Relaxed surfaces of CdPt2 (Fd-3m)

Miller indices refer to the conventional cell with roughly a = 7.5 Å. A slab's termination, or an adsorbate's site, needn't be the most stable one. Unless it was free, the lattice is the bulk crystal's, which may come from another functional.

A (111) slab (16 Cd and 32 Pt atoms), relaxed in r2SCAN+rVV10 with the first 26 atoms held:
48
Lattice="5.288 0 0 0 9.1592 0 0 0 31.6507" pbc="T T F"
Cd 1.322 3.816 11.508
Cd 3.966 8.396 11.508
Pt 1.322 0.763 12.047
Pt 3.966 5.343 12.047
Cd 3.966 2.29 12.587
Cd 1.322 6.869 12.587
Pt 0 0 14.206
Pt 2.644 0 14.206
Pt 1.322 2.29 14.206
Pt 0 4.58 14.206
Pt 2.644 4.58 14.206
Pt 3.966 6.869 14.206
Cd 3.966 2.29 15.825
Cd 1.322 6.869 15.825
Pt 1.322 3.816 16.365
Pt 3.966 8.396 16.365
Cd 1.322 0.763 16.905
Cd 3.966 5.343 16.905
Pt 3.966 0.763 18.524
Pt 0 3.053 18.524
Pt 2.644 3.053 18.524
Pt 1.322 5.343 18.524
Pt 0 7.633 18.524
Pt 2.644 7.633 18.524
Cd 1.322 0.763 20.143
Cd 3.966 5.343 20.143
Cd 1.322 0.865 7.444
Pt 3.966 1.823 7.708
Pt 1.322 7.196 7.702
Cd 3.966 8.183 8.008
Cd 1.322 4.005 8.393
Pt 3.966 3.962 9.518
Pt 0.012 6.214 9.884
Pt 2.632 6.214 9.884
Pt 1.322 8.511 9.946
Pt 2.648 1.721 9.994
Pt 5.284 1.721 9.994
Pt 3.966 2.253 20.65
Pt 1.322 6.921 20.714
Cd 3.966 8.345 20.997
Pt 2.653 1.166 22.709
Pt 5.279 1.166 22.709
Pt 2.682 5.892 22.732
Pt 5.25 5.892 22.732
Pt 3.966 3.58 22.841
Cd 1.322 3.538 23.007
Pt 1.322 8.125 23.124
Cd 3.966 8.125 23.99

A (111) slab (8 Cd and 16 Pt atoms), relaxed in r2SCAN+rVV10 with the first 12 atoms held:
24
Lattice="5.288 0 0 -2.644 4.5796 0 0 0 30.0316" pbc="T T F"
Pt 0 1.527 11.508
Pt 2.644 1.527 11.508
Pt 1.322 3.816 11.508
Cd -1.322 3.816 13.127
Pt 3.966 0.763 13.667
Cd 1.322 2.29 14.206
Pt 0 0 15.825
Pt 2.644 0 15.825
Pt -1.322 2.29 15.825
Cd 1.322 2.29 17.444
Pt -1.322 3.816 17.984
Cd 3.966 0.763 18.524
Cd 3.966 0.763 6.667
Pt 1.322 0.748 7.282
Pt -0.013 3.061 7.282
Pt 2.657 3.061 7.282
Pt 1.322 2.29 9.397
Cd -1.322 3.816 9.795
Pt 1.322 0.771 20.133
Pt 0.007 3.049 20.133
Pt 2.637 3.049 20.133
Cd 3.966 0.763 22.022
Pt 1.322 2.29 22.367
Cd -1.322 3.816 22.612

A (100) slab (16 Cd and 32 Pt atoms), relaxed in r2SCAN+rVV10 with the first 22 atoms held:
48
Lattice="7.4784 0 0 0 7.4784 0 0 0 29.3369" pbc="T T F"
Pt 1.87 0 11.864
Pt 3.739 1.87 11.864
Pt 5.609 3.739 11.864
Pt 0 5.609 11.864
Cd 6.544 0.935 12.799
Cd 2.804 4.674 12.799
Pt 3.739 0 13.734
Pt 1.87 1.87 13.734
Pt 0 3.739 13.734
Pt 5.609 5.609 13.734
Cd 4.674 2.804 14.668
Cd 0.935 6.544 14.668
Pt 5.609 0 15.603
Pt 0 1.87 15.603
Pt 1.87 3.739 15.603
Pt 3.739 5.609 15.603
Cd 2.804 0.935 16.538
Cd 6.544 4.674 16.538
Pt 0 0 17.473
Pt 5.609 1.87 17.473
Pt 3.739 3.739 17.473
Pt 1.87 5.609 17.473
Cd 0.935 6.544 7.644
Pt 0.243 1.729 8.206
Pt 1.627 3.88 8.206
Pt 3.598 5.852 8.206
Pt 5.75 7.235 8.206
Cd 3.122 1.253 8.453
Cd 6.226 4.356 8.453
Pt 5.594 1.885 9.866
Pt 3.754 3.724 9.866
Pt 7.437 0.042 10.174
Pt 1.911 5.567 10.174
Cd 0.935 2.804 10.842
Cd 4.674 6.544 10.842
Cd 0.935 2.804 18.495
Cd 4.674 6.544 18.495
Pt 3.697 1.828 19.163
Pt 5.651 3.781 19.163
Pt 0.015 5.624 19.471
Pt 1.854 7.463 19.471
Cd 6.861 0.617 20.884
Cd 2.487 4.992 20.884
Pt 3.982 0.141 21.131
Pt 2.011 2.113 21.131
Pt 7.338 3.496 21.131
Pt 5.366 5.468 21.131
Cd 4.674 2.804 21.693

A (110) slab (10 Cd and 20 Pt atoms), relaxed in r2SCAN+rVV10 with the first 12 atoms held:
30
Lattice="5.288 0 0 0 7.4784 0 0 0 26.2781" pbc="T T F"
Pt 0 0 11.156
Pt 2.644 0 11.156
Cd 1.322 2.804 11.156
Cd 3.966 4.674 11.156
Pt 3.966 1.87 12.478
Pt 1.322 5.609 12.478
Cd 1.322 0.935 13.8
Pt 0 3.739 13.8
Pt 2.644 3.739 13.8
Cd 3.966 6.544 13.8
Pt 3.966 1.87 15.122
Pt 1.322 5.609 15.122
Pt 3.966 1.556 7.432
Pt 1.322 5.922 7.432
Cd 1.322 1.147 7.863
Cd 3.966 6.332 7.863
Pt 0 3.739 8.411
Pt 2.644 3.739 8.411
Pt 3.966 1.988 9.938
Pt 1.322 5.49 9.938
Cd 1.322 2.764 16.183
Cd 3.966 4.715 16.183
Pt 0 0 16.405
Pt 2.644 0 16.405
Pt 3.966 1.488 18.236
Pt 1.322 5.99 18.236
Pt 0 3.739 18.427
Pt 2.644 3.739 18.427
Cd 1.322 1.211 18.901
Cd 3.966 6.267 18.901

A (311) slab (20 Cd and 40 Pt atoms), relaxed in r2SCAN+rVV10 with the first 18 atoms held:
60
Lattice="9.1592 0 0 3.0531 10.1258 0 0 0 25.6542" pbc="T T F"
Cd 0.763 1.151 10.854
Cd 2.29 6.214 10.854
Pt 5.343 2.531 11.7
Pt 6.869 7.594 11.7
Cd 9.922 3.912 12.545
Cd 11.449 8.975 12.545
Pt 3.053 1.841 12.827
Pt 7.633 1.841 12.827
Pt 3.816 4.373 12.827
Pt 4.58 6.904 12.827
Pt 9.159 6.904 12.827
Pt 5.343 9.435 12.827
Cd 6.869 4.833 13.109
Cd 8.396 9.896 13.109
Pt 0.763 1.151 13.954
Pt 2.29 6.214 13.954
Cd 5.343 2.531 14.8
Cd 6.869 7.594 14.8
Pt 5.376 5.714 7.885
Cd 8.083 1.671 8.133
Cd 5.254 2.879 8.173
Cd 9.809 6.358 8.219
Pt 7.564 4.509 8.336
Pt 5.242 0.15 8.438
Pt 3.045 4.617 8.388
Pt 2.748 1.717 8.464
Pt 3.349 7.265 8.464
Pt 10.67 9.113 8.522
Pt 4.079 9.879 8.489
Cd 6.545 8.079 8.599
Pt 9.929 3.572 9.151
Pt 9.084 8.168 10.38
Cd 5.438 5.273 10.52
Cd 3.726 0.246 10.591
Pt 6.838 0.516 10.633
Pt 7.672 3.083 10.565
Pt 2.961 3.248 10.612
Pt 8.519 5.559 10.626
Pt 4.367 8.351 10.614
Pt 3.265 0.394 15.04
Pt 8.273 3.186 15.028
Pt 4.672 5.497 15.042
Pt 9.954 8.229 15.021
Cd 2.195 3.472 15.134
Pt 9.12 5.662 15.089
Cd 3.907 8.499 15.063
Pt 7.708 0.577 15.274
Pt 6.863 5.173 16.504
Cd 1.088 0.666 17.055
Pt 9.175 9.758 17.132
Pt 4.284 1.48 17.19
Pt 4.885 7.028 17.19
Pt 11.55 8.595 17.216
Pt 6.607 8.992 17.165
Pt 4.588 4.128 17.266
Pt 9.228 4.236 17.318
Cd 6.983 2.387 17.435
Cd 2.379 5.866 17.481
Cd 8.709 7.074 17.521
Pt 2.256 3.031 17.769

A (211) slab (28 Cd and 56 Pt atoms), relaxed in r2SCAN+rVV10 with the first 32 atoms held:
84
Lattice="5.288 0 0 0 25.906 0 0 0 25.0657" pbc="T T F"
Pt 1.322 4.318 11.006
Cd 1.322 9.175 11.006
Pt 3.966 10.794 11.006
Cd 1.322 12.413 11.006
Pt 1.322 17.271 11.006
Cd 1.322 22.128 11.006
Pt 3.966 23.747 11.006
Cd 1.322 25.366 11.006
Pt 0 2.159 11.77
Pt 2.644 2.159 11.77
Pt 0 15.112 11.77
Pt 2.644 15.112 11.77
Pt 3.966 0 12.533
Cd 3.966 4.857 12.533
Pt 1.322 6.477 12.533
Cd 3.966 8.096 12.533
Pt 3.966 12.953 12.533
Cd 3.966 17.81 12.533
Pt 1.322 19.43 12.533
Cd 3.966 21.049 12.533
Pt 0 10.794 13.296
Pt 2.644 10.794 13.296
Pt 0 23.747 13.296
Pt 2.644 23.747 13.296
Cd 1.322 0.54 14.059
Pt 3.966 2.159 14.059
Cd 1.322 3.778 14.059
Pt 1.322 8.635 14.059
Cd 1.322 13.493 14.059
Pt 3.966 15.112 14.059
Cd 1.322 16.731 14.059
Pt 1.322 21.588 14.059
Pt 2.651 2.496 7.294
Pt 5.281 2.496 7.294
Cd 3.966 0.104 7.724
Pt 1.322 0.124 7.957
Cd 1.322 4.857 8.043
Pt 3.966 5.524 7.985
Cd 1.322 7.951 8.004
Pt 3.966 18.77 8.125
Cd 1.322 17.775 8.22
Cd 1.322 21.121 8.22
Pt 1.322 12.682 8.393
Pt 3.966 8.149 8.571
Pt 0.007 10.419 8.766
Pt 2.637 10.419 8.766
Pt 0.041 23.824 8.766
Pt 2.603 23.824 8.766
Cd 3.966 13.171 8.984
Cd 3.966 16.256 9.287
Pt 3.966 21.596 9.288
Pt 1.322 15.063 9.416
Pt 1.322 2.148 9.538
Cd 3.966 3.367 9.612
Pt 2.663 6.53 10.227
Pt 5.269 6.53 10.227
Pt 2.65 19.521 10.286
Pt 5.282 19.521 10.286
Pt 2.663 6.423 14.839
Pt 5.269 6.423 14.839
Pt 2.65 19.338 14.779
Pt 5.282 19.338 14.779
Cd 3.966 9.586 15.453
Pt 1.322 10.805 15.528
Pt 1.322 23.796 15.649
Pt 3.966 17.263 15.778
Cd 3.966 22.603 15.778
Cd 3.966 25.688 16.082
Pt 0.007 2.534 16.299
Pt 2.637 2.534 16.299
Pt 0.041 15.035 16.3
Pt 2.603 15.035 16.3
Pt 3.966 4.804 16.495
Pt 1.322 0.271 16.673
Cd 1.322 17.738 16.845
Cd 1.322 21.084 16.846
Pt 3.966 20.089 16.941
Cd 1.322 8.096 17.023
Cd 1.322 5.002 17.061
Pt 3.966 7.429 17.081
Pt 1.322 12.829 17.108
Cd 3.966 12.849 17.342
Pt 2.651 10.457 17.771
Pt 5.281 10.457 17.771

A (331) slab (12 Cd and 24 Pt atoms), relaxed in r2SCAN+rVV10 with the first 14 atoms held:
36
Lattice="5.288 0 0 2.644 11.525 0 0 0 24.4596" pbc="T T F"
Cd 3.966 6.369 10.407
Pt 3.966 11.222 10.621
Cd 1.322 4.549 10.836
Pt 2.644 1.82 11.479
Pt 5.288 1.82 11.479
Pt 6.61 7.582 11.479
Cd 6.61 10.615 12.123
Pt 3.966 3.943 12.337
Cd 3.966 8.795 12.551
Pt 1.322 0.303 13.195
Pt 2.644 6.066 13.195
Pt 5.288 6.066 13.195
Cd 1.322 3.336 13.838
Pt 6.61 8.189 14.053
Pt 3.968 2.449 7.474
Cd 3.966 7.349 7.746
Cd 1.325 2.159 8.054
Pt 2.642 4.769 8.08
Pt 5.294 4.767 8.08
Pt 3.967 10.954 8.086
Cd 6.611 11.465 8.553
Pt 6.61 6.869 8.916
Pt 2.653 9.094 9.654
Pt 5.281 9.095 9.655
Pt 3.965 3.366 9.86
Cd 3.965 1.612 14.075
Pt 3.967 4.754 15.009
Pt 2.639 10.245 15.006
Pt 5.285 10.24 15.007
Cd 3.964 7.587 15.745
Pt 1.321 0.885 15.752
Cd 1.321 5.591 16.13
Pt 2.641 3.017 16.404
Pt 5.283 3.012 16.405
Pt 6.608 8.308 16.568
Cd 3.963 0.504 16.788

A (210) slab (14 Cd and 28 Pt atoms), relaxed in r2SCAN+rVV10 with the first 16 atoms held:
42
Lattice="7.4784 0 0 -3.7392 8.3611 0 0 0 26.0856" pbc="T T F"
Cd 0.935 5.435 10.953
Pt 5.609 0 11.371
Pt 3.739 4.181 11.371
Cd -0.935 2.926 11.789
Pt 3.739 1.672 12.207
Pt -1.87 5.853 12.207
Cd 0.935 0.418 12.625
Pt 1.87 3.344 13.043
Pt 0 7.525 13.043
Cd 2.804 6.271 13.461
Pt 5.609 0.836 13.879
Pt 0 5.017 13.879
Cd 4.674 3.763 14.297
Pt 0 2.508 14.715
Pt -1.87 6.689 14.715
Cd 2.804 1.254 15.133
Pt 5.227 4.32 7.42
Cd -2.771 7.059 7.915
Pt -0.137 5.939 8.134
Pt 2.243 1.617 8.198
Cd 2.612 4.478 8.25
Cd 5.007 1.759 8.424
Pt 0.049 3.332 8.691
Pt 1.858 7.331 8.879
Pt -0.011 0.824 9.532
Pt -1.78 4.9 9.854
Cd -0.715 8.093 10.062
Pt 1.747 2.516 10.59
Pt 3.799 6.717 10.573
Pt 1.999 4.191 15.49
Pt 3.697 8.295 15.501
Cd 0.988 6.999 15.705
Pt 3.937 5.762 16.488
Cd -0.88 4.569 16.91
Pt 6.339 1.843 17.014
Pt 4.021 3.175 16.977
Pt -1.912 7.691 17.352
Pt 4.085 0.66 17.516
Cd 1.492 2.045 17.855
Pt 2.007 4.729 18.008
Cd 2.841 7.675 18.214
Pt 0.275 6.566 18.333
